Relaxed crystal structures

TiNiSb (F-43m), relaxed in PBEsol:
{"group": "F-43m", "cell": {"a": 5.872}, "sites": [["Ti", "4a", 0, 0, 0], ["Ni", "4c", 0.25, 0.25, 0.25], ["Sb", "4b", 0.5, 0.5, 0.5]]}

ZrTi2N2 (P-3m1), relaxed in r2SCAN:
{"group": "P-3m1", "cell": {"a": 3.11, "c": 7.433}, "sites": [["Zr", "1a", 0, 0, 0], ["Ti", "2d", "1/3", "2/3", 0.6697], ["N", "2d", "1/3", "2/3", 0.1928]]}

Ti2GaSi3 (C2), relaxed in r2SCAN:
{"group": "C2", "cell": {"a": 4.85, "b": 8.33, "c": 4.949, "beta": 119.16}, "sites": [["Ti", "2a", 0, 0, 0], ["Ti", "2b", 0, 0.747, 0.5], ["Ga", "2a", 0, 0.3355, 0], ["Si", "2a", 0, 0.6679, 0], ["Si", "2b", 0, 0.0842, 0.5], ["Si", "2b", 0, 0.4141, 0.5]]}
